Relaxed surfaces of Be2BO3F (R-3c)

Miller indices refer to the conventional cell with roughly a = 4.4 Å, c = 25.0 Å. A slab's termination, or an adsorbate's site, needn't be the most stable one. Unless it was free, the lattice is the bulk crystal's, which may come from another functional.

A (0001) slab (8 B, 16 Be, 8 F and 24 O atoms), relaxed in r2SCAN:
56
Lattice="4.4378 0 0 0 7.6866 0 0 0 30.0517" pbc="T T F"
F 0.007 7.619 6.756
Be 0.002 7.669 8.19
O 1.363 2.575 8.743
Be 2.21 3.855 8.667
O 3.75 1.385 8.807
B 4.42 2.55 8.754
O 3.743 3.76 8.763
O 1.531 5.219 8.818
B 2.227 6.431 8.839
O 3.584 6.412 8.895
O 1.525 7.589 8.872
Be 2.222 1.266 9.288
Be 4.429 5.15 9.315
F 2.21 1.426 10.864
F 0.01 4.992 10.885
Be 2.215 1.307 12.425
Be 4.435 5.103 12.454
O 3.062 0.002 12.873
B 4.432 0.002 12.893
O 0.68 1.187 12.928
O 0.68 6.501 12.891
O 2.901 2.658 13.012
O 0.847 3.845 13.025
B 2.217 3.844 13.006
O 2.9 5.032 12.966
Be 2.21 6.426 13.417
Be 0.003 2.544 13.498
F 2.191 6.49 14.986
F 0.028 2.478 15.066
Be 0.009 2.542 16.635
Be 2.216 6.424 16.554
B 0.002 5.123 17.046
O 1.372 5.122 17.027
O 3.756 6.31 17.039
O 1.539 0.094 17.124
O 3.756 3.935 17.085
B 2.224 1.279 17.159
O 3.595 1.279 17.179
O 1.539 2.467 17.161
Be 2.222 3.865 17.597
Be 0.003 7.66 17.627
F 2.209 3.976 19.167
F 0.009 7.542 19.188
Be 2.228 3.818 20.737
Be 4.435 0.015 20.764
O 0.694 1.379 21.18
B 4.43 2.537 21.212
O 3.073 2.556 21.157
O 0.688 3.748 21.234
O 2.907 7.583 21.245
O 2.914 5.207 21.289
O 0.856 6.392 21.308
B 2.237 6.417 21.298
Be 0.008 5.113 21.385
Be 2.217 1.298 21.861
F 2.211 1.349 23.296

A (0001) slab (4 B, 8 Be, 4 F and 12 O atoms), relaxed in r2SCAN with the first 12 atoms held:
28
Lattice="4.4378 0 0 -2.2189 3.8433 0 0 0 28.4816" pbc="T T F"
B 0 0 11.377
O 1.37 0 11.377
O -0.685 1.187 11.377
O 1.534 2.657 11.377
Be 0 2.562 11.886
F 0 2.562 13.456
Be 0 2.562 15.026
O 2.904 0.095 15.535
O 0.849 1.281 15.535
B 2.219 1.281 15.535
O 2.904 2.468 15.535
Be 0 0 16.044
Be 0 0 6.978
O 0.68 1.371 7.225
O -1.371 2.569 7.225
O 0.691 3.746 7.225
B 0 2.562 7.251
Be 2.219 1.281 7.777
F 2.219 1.281 9.29
Be 2.219 1.281 10.953
F 0 0 17.566
Be 0 0 19.217
O -0.687 1.378 19.637
O 1.369 2.559 19.637
O -0.682 3.749 19.637
B 0 2.562 19.671
Be 2.219 1.281 20.241
F 2.219 1.281 21.71
